Relaxed structures: I-42d CuBS2(101) on Pnnm FeSe2(010)

2 cells of CuBS2(101) on 3 of FeSe2(010), with [010] along [100]; the film is strained by +4.1% and −4.1% in the plane and +0.5% along its normal. The learned potential PET-MAD placed the film on the substrate, for up to three pairs of terminations. DFT then relaxed up to 6 Å on each side of the interface, with the rest of the substrate held and the rest of the film rigid, and the same atoms of each slab alone.

The interface (20 B, 20 Cu, 24 Fe, 40 S and 48 Se atoms), relaxed in r2SCAN+rVV10:
152
Lattice="0 4.7704 0 -10.7149 0 0 0 0 57.6" pbc="T T F"
Se -7.144 3.744 6.55
Se -3.573 3.744 6.55
Se -0.001 3.744 6.55
Fe -8.931 2.478 7.451
Fe -5.359 2.478 7.451
Fe -1.788 2.478 7.451
Se -7.145 1.02 8.027
Se -3.573 1.02 8.027
Se -0.001 1.02 8.027
Se -8.931 3.416 9.459
Se -5.359 3.416 9.459
Se -1.788 3.416 9.459
Fe -7.145 4.764 10.212
Fe -3.573 4.764 10.212
Fe -0.001 4.764 10.212
Se -8.931 1.367 10.96
Se -5.359 1.367 10.96
Se -1.788 1.367 10.96
Se -7.143 3.752 12.329
Se -3.572 3.752 12.329
Se 0 3.752 12.329
Fe -8.929 2.385 13.079
Fe -5.357 2.385 13.079
Fe -1.786 2.385 13.079
Se -7.143 1.018 13.829
Se -3.572 1.018 13.829
Se 0 1.018 13.829
Se -8.929 3.403 15.201
Se -5.357 3.403 15.201
Se -1.786 3.403 15.201
Fe -7.143 0 15.951
Fe -3.572 0 15.951
Fe 0 0 15.951
Se -8.929 1.367 16.702
Se -5.357 1.367 16.702
Se -1.786 1.367 16.702
Se -7.143 3.752 18.074
Se -3.572 3.752 18.074
Se 0 3.752 18.074
Fe -8.929 2.385 18.824
Fe -5.357 2.385 18.824
Fe -1.786 2.385 18.824
Se -7.143 1.018 19.574
Se -3.572 1.018 19.574
Se 0 1.018 19.574
Se -8.929 3.403 20.946
Se -5.357 3.403 20.946
Se -1.786 3.403 20.946
Fe -7.143 0 21.696
Fe -3.572 0 21.696
Fe 0 0 21.696
Se -8.929 1.367 22.447
Se -5.357 1.367 22.447
Se -1.786 1.367 22.447
Se -7.134 3.749 23.807
Se -3.576 3.749 23.835
Se -0.007 3.75 23.803
Fe -8.93 2.387 24.536
Fe -5.358 2.371 24.599
Fe -1.788 2.381 24.587
Se -7.139 1.03 25.303
Se -0.001 1.039 25.294
Se -3.58 1.017 25.351
Se -8.929 3.457 26.626
Se -1.769 3.432 26.727
Se -5.388 3.384 26.766
Fe -10.691 0.083 27.337
Fe -7.167 0.051 27.332
Fe -3.577 0.001 27.393
Se -1.747 1.279 28.195
Se -8.86 1.557 28.177
Se -5.435 1.143 28.31
Cu -8.559 3.076 29.985
Cu -2.556 1.382 30.299
S -9.582 0.13 30.545
S -4.074 2.92 30.492
Cu -5.64 1.304 30.829
Cu -0.424 3.555 31.31
S -7.552 2.2 31.808
S -2.216 4.723 31.927
B -9.05 0.953 32.184
B -3.745 3.533 32.215
S -5.413 4.518 32.647
S -10.708 1.992 32.74
B -6.994 3.481 33.223
B -1.645 1.132 33.327
S -3.179 2.318 33.631
S -8.501 4.622 33.631
Cu -4.925 1.099 34.359
Cu -10.276 3.476 34.362
S -1.22 0.129 34.936
S -6.569 2.523 34.891
Cu -8.248 1.124 35.467
Cu -2.891 3.509 35.467
S -10.006 2.295 36.244
S -4.649 4.68 36.244
B -0.805 1.103 36.558
B -6.162 3.488 36.558
S -2.447 2.048 37.111
S -7.804 4.433 37.111
B -4.096 1.105 37.658
B -9.453 3.49 37.658
S -5.611 2.293 37.971
S -0.254 4.678 37.971
Cu -7.371 1.13 38.756
Cu -2.014 3.516 38.756
S -3.709 0.137 39.296
S -9.067 2.522 39.296
Cu -0.035 1.124 39.844
Cu -5.393 3.509 39.844
S -1.793 2.295 40.621
S -7.151 4.68 40.621
B -3.307 1.103 40.935
B -8.664 3.488 40.935
S -4.949 2.048 41.489
S -10.306 4.433 41.489
B -6.598 1.105 42.035
B -1.24 3.49 42.035
S -8.113 2.293 42.348
S -2.756 4.678 42.348
Cu -9.873 1.13 43.133
Cu -4.516 3.516 43.133
S -6.212 0.137 43.673
S -0.854 2.522 43.673
Cu -2.537 1.124 44.221
Cu -7.895 3.509 44.221
S -4.295 2.295 44.998
S -9.653 4.68 44.998
B -5.809 1.103 45.312
B -0.452 3.488 45.312
S -7.451 2.048 45.866
S -2.094 4.433 45.866
B -9.102 1.095 46.415
B -3.744 3.481 46.415
S -10.599 2.295 46.726
S -5.242 4.68 46.726
Cu -1.648 1.153 47.515
Cu -7.005 3.538 47.515
S -8.718 0.137 48.059
S -3.36 2.522 48.059
Cu -4.969 1.026 48.658
Cu -10.326 3.411 48.658
S -6.716 2.243 49.323
S -1.358 4.628 49.323
B -8.354 1.087 49.718
B -2.996 3.472 49.718
B -0.922 1.388 50.212
B -6.279 3.774 50.212
S -9.897 2.053 50.432
S -4.54 4.439 50.432
S -2.3 2.298 51.045
S -7.657 4.683 51.045

The strained slab of I-42d CuBS2(101) alone (20 B, 20 Cu and 40 S atoms), relaxed in r2SCAN+rVV10:
80
Lattice="0 4.7704 0 -10.7149 0 0 0 0 34.56" pbc="T T F"
S -9.591 0.498 6.949
S -4.234 2.883 6.949
Cu -3.044 1.171 7.061
Cu -8.402 3.556 7.062
Cu -5.559 1.307 7.858
Cu -0.202 3.692 7.858
S -7.533 2.222 8.446
S -2.176 4.607 8.446
B -9.099 1.039 8.725
B -3.742 3.424 8.725
S -0.01 2.044 9.308
S -5.367 4.429 9.308
B -1.644 1.098 9.857
B -7.002 3.483 9.857
S -3.163 2.266 10.176
S -8.521 4.652 10.176
Cu -4.916 1.103 10.954
Cu -10.273 3.488 10.954
S -1.233 0.114 11.491
S -6.591 2.499 11.491
Cu -8.268 1.104 12.041
Cu -2.911 3.489 12.041
S -10.026 2.275 12.818
S -4.669 4.66 12.818
B -0.825 1.083 13.132
B -6.183 3.468 13.132
S -2.467 2.027 13.686
S -7.824 4.412 13.686
B -4.116 1.084 14.232
B -9.473 3.469 14.232
S -5.631 2.273 14.545
S -0.274 4.658 14.545
Cu -7.391 1.11 15.33
Cu -2.034 3.495 15.33
S -3.73 0.116 15.871
S -9.087 2.501 15.871
Cu -0.055 1.104 16.418
Cu -5.413 3.489 16.418
S -1.813 2.275 17.195
S -7.171 4.66 17.195
B -3.327 1.083 17.509
B -8.685 3.468 17.509
S -4.969 2.027 18.063
S -10.327 4.412 18.063
B -6.618 1.084 18.609
B -1.261 3.469 18.609
S -8.133 2.273 18.922
S -2.776 4.658 18.922
Cu -9.894 1.11 19.708
Cu -4.536 3.495 19.708
S -6.232 0.116 20.248
S -0.874 2.501 20.248
Cu -2.557 1.104 20.795
Cu -7.915 3.489 20.795
S -4.316 2.275 21.572
S -9.673 4.66 21.572
B -5.829 1.083 21.887
B -0.472 3.468 21.887
S -7.471 2.027 22.44
S -2.114 4.412 22.44
B -9.122 1.075 22.99
B -3.764 3.46 22.99
S -10.619 2.275 23.301
S -5.262 4.66 23.301
Cu -1.668 1.133 24.089
Cu -7.026 3.518 24.089
S -8.738 0.117 24.633
S -3.38 2.502 24.633
Cu -4.989 1.006 25.232
Cu -10.347 3.391 25.232
S -6.736 2.223 25.897
S -1.379 4.608 25.897
B -8.374 1.066 26.292
B -3.017 3.451 26.292
B -0.942 1.368 26.786
B -6.299 3.753 26.786
S -9.917 2.033 27.006
S -4.56 4.418 27.006
S -2.32 2.278 27.62
S -7.678 4.663 27.62

The interface (20 B, 20 Cu, 24 Fe, 40 S and 48 Se atoms), relaxed in r2SCAN+rVV10:
152
Lattice="0 4.7704 0 -10.7149 0 0 0 0 60.48" pbc="T T F"
Se -7.144 3.744 7.649
Se -3.573 3.744 7.649
Se -0.001 3.744 7.649
Fe -8.931 2.478 8.55
Fe -5.359 2.478 8.55
Fe -1.788 2.478 8.55
Se -7.145 1.02 9.126
Se -3.573 1.02 9.126
Se -0.001 1.02 9.126
Se -8.931 3.416 10.559
Se -5.359 3.416 10.559
Se -1.788 3.416 10.559
Fe -7.145 4.764 11.312
Fe -3.573 4.764 11.312
Fe -0.001 4.764 11.312
Se -8.931 1.367 12.059
Se -5.359 1.367 12.059
Se -1.788 1.367 12.059
Se -7.143 3.752 13.428
Se -3.572 3.752 13.428
Se 0 3.752 13.428
Fe -8.929 2.385 14.178
Fe -5.357 2.385 14.178
Fe -1.786 2.385 14.178
Se -7.143 1.018 14.929
Se -3.572 1.018 14.929
Se 0 1.018 14.929
Se -8.929 3.403 16.301
Se -5.357 3.403 16.301
Se -1.786 3.403 16.301
Fe -7.143 0 17.051
Fe -3.572 0 17.051
Fe 0 0 17.051
Se -8.929 1.367 17.801
Se -5.357 1.367 17.801
Se -1.786 1.367 17.801
Se -7.143 3.752 19.173
Se -3.572 3.752 19.173
Se 0 3.752 19.173
Fe -8.929 2.385 19.923
Fe -5.357 2.385 19.923
Fe -1.786 2.385 19.923
Se -7.143 1.018 20.674
Se -3.572 1.018 20.674
Se 0 1.018 20.674
Se -8.929 3.403 22.046
Se -5.357 3.403 22.046
Se -1.786 3.403 22.046
Fe -7.143 0 22.796
Fe -3.572 0 22.796
Fe 0 0 22.796
Se -8.929 1.367 23.546
Se -5.357 1.367 23.546
Se -1.786 1.367 23.546
Se -10.71 3.747 24.916
Se -7.141 3.748 24.914
Se -3.568 3.746 24.91
Fe -8.924 2.377 25.674
Fe -5.356 2.378 25.664
Fe -1.78 2.376 25.671
Se -10.709 1.025 26.411
Se -7.139 1.026 26.41
Se -3.567 1.026 26.399
Se -8.915 3.409 27.834
Se -5.351 3.411 27.815
Se -1.778 3.402 27.828
Fe -10.703 0.059 28.439
Fe -7.131 0.072 28.447
Fe -3.567 0.061 28.42
Se -1.791 1.271 29.282
Se -8.918 1.355 29.321
Se -5.328 1.361 29.286
S -6.66 0.38 32.186
S -1.235 2.851 32.23
S -9.753 0.65 32.828
S -4.369 3.06 32.792
B -8.011 1.311 33.025
B -2.626 3.732 33.048
B -0.566 1.633 33.523
B -5.926 3.996 33.508
S -2.194 0.496 33.925
S -7.543 2.829 33.921
Cu -3.951 1.685 34.547
Cu -9.285 4.047 34.561
S -5.553 0.193 35.159
S -0.192 2.586 35.177
Cu -7.248 1.568 35.727
Cu -1.896 3.969 35.709
S -9.014 0.416 36.488
S -3.658 2.805 36.483
B -10.509 1.623 36.806
B -5.153 4.008 36.801
S -1.435 0.666 37.363
S -6.793 3.051 37.363
B -3.084 1.609 37.91
B -8.442 3.994 37.91
S -4.599 0.42 38.223
S -9.957 2.805 38.223
Cu -6.36 1.583 39.008
Cu -1.002 3.968 39.008
S -8.055 0.192 39.548
S -2.698 2.577 39.548
Cu -9.738 1.589 40.096
Cu -4.381 3.974 40.096
S -0.782 0.418 40.873
S -6.139 2.804 40.873
B -2.295 1.61 41.187
B -7.653 3.995 41.187
S -3.937 0.666 41.74
S -9.295 3.051 41.74
B -5.586 1.609 42.287
B -0.229 3.994 42.287
S -7.102 0.42 42.6
S -1.744 2.805 42.6
Cu -8.862 1.583 43.385
Cu -3.504 3.968 43.385
S -10.557 0.192 43.925
S -5.2 2.577 43.925
Cu -1.526 1.589 44.473
Cu -6.883 3.974 44.473
S -3.284 0.418 45.25
S -8.641 2.804 45.25
B -4.797 1.61 45.564
B -10.155 3.995 45.564
S -6.439 0.666 46.118
S -1.082 3.051 46.118
B -8.088 1.609 46.664
B -2.731 3.994 46.664
S -9.604 0.42 46.977
S -4.246 2.805 46.977
Cu -0.649 1.583 47.762
Cu -6.006 3.968 47.762
S -2.327 0.186 48.309
S -7.685 2.571 48.309
Cu -4.004 1.588 48.838
Cu -9.361 3.973 48.838
S -5.756 0.425 49.637
S -0.398 2.81 49.637
B -7.28 1.593 49.944
B -1.922 3.978 49.944
S -8.919 0.643 50.489
S -3.561 3.029 50.489
B -10.538 1.639 51.085
B -5.181 4.025 51.085
S -1.4 0.462 51.35
S -6.757 2.847 51.35
Cu -3.376 1.355 51.924
Cu -8.733 3.74 51.924
Cu -5.865 1.532 52.738
Cu -0.508 3.917 52.738
S -10.049 2.189 52.862
S -4.692 4.575 52.862

The strained slab of I-42d CuBS2(101) alone (20 B, 20 Cu and 40 S atoms), relaxed in r2SCAN+rVV10:
80
Lattice="0 4.7704 0 -10.7149 0 0 0 0 34.56" pbc="T T F"
S -6.626 0.393 6.944
S -1.268 2.777 6.945
S -9.729 0.648 7.569
S -4.372 3.034 7.569
B -7.984 1.308 7.791
B -2.626 3.693 7.791
B -0.558 1.61 8.268
B -5.916 3.996 8.268
S -2.176 0.447 8.681
S -7.533 2.832 8.681
Cu -3.925 1.655 9.314
Cu -9.283 4.04 9.314
S -5.547 0.185 9.924
S -0.19 2.57 9.924
Cu -7.25 1.559 10.48
Cu -1.893 3.944 10.48
S -9.018 0.404 11.246
S -3.66 2.79 11.246
B -10.514 1.609 11.563
B -5.157 3.994 11.563
S -1.442 0.652 12.124
S -6.8 3.038 12.124
B -3.091 1.595 12.671
B -8.448 3.981 12.671
S -4.606 0.407 12.983
S -9.964 2.792 12.983
Cu -6.367 1.57 13.769
Cu -1.009 3.955 13.769
S -8.062 0.178 14.309
S -2.705 2.563 14.309
Cu -9.745 1.576 14.857
Cu -4.388 3.961 14.857
S -0.789 0.405 15.634
S -6.146 2.79 15.634
B -2.302 1.597 15.948
B -7.66 3.982 15.948
S -3.944 0.652 16.501
S -9.302 3.038 16.501
B -5.593 1.595 17.048
B -0.236 3.981 17.048
S -7.108 0.407 17.36
S -1.751 2.792 17.36
Cu -8.869 1.57 18.146
Cu -3.511 3.955 18.146
S -10.564 0.178 18.686
S -5.207 2.563 18.686
Cu -1.532 1.576 19.234
Cu -6.89 3.961 19.234
S -3.291 0.405 20.011
S -8.648 2.79 20.011
B -4.804 1.597 20.325
B -10.162 3.982 20.325
S -6.446 0.652 20.879
S -1.089 3.038 20.879
B -8.095 1.595 21.425
B -2.738 3.981 21.425
S -9.611 0.407 21.738
S -4.253 2.792 21.738
Cu -0.656 1.57 22.523
Cu -6.013 3.955 22.523
S -2.334 0.173 23.07
S -7.692 2.558 23.07
Cu -4.011 1.575 23.599
Cu -9.368 3.96 23.599
S -5.763 0.411 24.398
S -0.405 2.797 24.398
B -7.287 1.579 24.705
B -1.929 3.965 24.705
S -8.926 0.63 25.25
S -3.568 3.015 25.25
B -10.545 1.626 25.846
B -5.188 4.011 25.846
S -1.407 0.448 26.111
S -6.764 2.833 26.111
Cu -3.383 1.342 26.685
Cu -8.74 3.727 26.685
Cu -5.872 1.518 27.499
Cu -0.515 3.903 27.499
S -10.056 2.176 27.622
S -4.699 4.561 27.622
